Relaxed structures: Fm-3m SnTe(110) on F-43m GaN(110)

1 cell of SnTe(110) on 2 of GaN(110), with [1-10] along [001]; the film is strained by +0.3% and +0.3% in the plane and −0.2% along its normal. The learned potential PET-MAD placed the film on the substrate, for up to three pairs of terminations. DFT then relaxed up to 6 Å on each side of the interface, with the rest of the substrate held and the rest of the film rigid, and the same atoms of each slab alone.

The interface (24 Ga, 24 N, 10 Sn and 10 Te atoms), relaxed in r2SCAN+rVV10:
68
Lattice="0 4.4965 0 -6.359 0 0 0 0 53.76" pbc="T T F"
N -6.356 3.362 7.119
N -3.177 3.362 7.119
Ga -4.767 2.466 7.347
Ga -1.588 2.466 7.347
Ga -6.357 0.015 8.677
Ga -3.178 0.015 8.677
N -4.768 1.116 8.717
N -1.588 1.116 8.717
Ga -4.768 2.258 10.328
Ga -1.589 2.258 10.328
N -6.358 3.382 10.301
N -3.179 3.382 10.301
Ga -3.179 0 11.894
Ga 0 0 11.894
N -4.769 1.124 11.894
N -1.59 1.124 11.894
Ga -4.769 2.248 13.484
Ga -1.59 2.248 13.484
N -3.179 3.372 13.484
N 0 3.372 13.484
Ga -3.179 0 15.074
Ga 0 0 15.074
N -4.769 1.124 15.074
N -1.59 1.124 15.074
Ga -4.769 2.248 16.664
Ga -1.59 2.248 16.664
N -3.179 3.372 16.664
N 0 3.372 16.664
Ga -3.179 0 18.253
Ga 0 0 18.253
N -4.769 1.124 18.253
N -1.59 1.124 18.253
Ga -4.776 2.248 19.839
Ga -1.589 2.248 19.838
N -3.184 3.367 19.831
N -0.002 3.372 19.846
Ga -3.179 0.01 21.398
N -4.783 1.115 21.429
N -1.589 1.128 21.42
Ga -0.014 4.489 21.439
Ga -1.597 2.238 23.045
Ga -4.79 2.25 23.003
N -3.197 3.337 22.952
N -0.001 3.383 23.064
Ga -3.158 0 24.476
Ga -0.056 0.132 24.608
N -4.73 1.125 24.636
N -1.663 1.107 24.583
Sn -3.962 2.473 26.204
Te -0.313 3.209 26.856
Te -3.397 0.984 28.645
Sn -0.124 0.822 28.887
Sn -3.419 3.091 30.997
Te -0.111 3.291 31.143
Te -3.301 1.034 33.293
Sn -0.121 1.034 33.293
Sn -3.301 3.282 35.528
Te -0.121 3.282 35.528
Te -3.301 1.034 37.764
Sn -0.121 1.034 37.764
Sn -3.301 3.282 39.999
Te -0.121 3.282 39.999
Te -3.301 1.034 42.235
Sn -0.121 1.034 42.235
Te -0.078 3.282 44.607
Sn -3.307 3.29 44.676
Sn -0.295 1.029 46.614
Te -3.218 1.036 46.704

The strained slab of Fm-3m SnTe(110) alone (10 Sn and 10 Te atoms), relaxed in r2SCAN+rVV10:
20
Lattice="0 4.4965 0 -6.359 0 0 0 0 33.6" pbc="T T F"
Te -0.119 3.241 6.74
Sn -3.572 3.241 6.888
Sn -0.215 0.994 8.774
Te -3.333 0.993 8.887
Te -0.132 3.239 11.221
Sn -3.505 3.239 11.3
Te -3.363 0.991 13.417
Sn -0.183 0.991 13.417
Sn -3.363 3.239 15.653
Te -0.183 3.239 15.653
Te -3.363 0.991 17.889
Sn -0.183 0.991 17.889
Sn -3.363 3.239 20.124
Te -0.183 3.239 20.124
Te -3.363 0.991 22.36
Sn -0.183 0.991 22.36
Te -0.14 3.239 24.732
Sn -3.369 3.247 24.801
Sn -0.357 0.986 26.739
Te -3.28 0.993 26.829
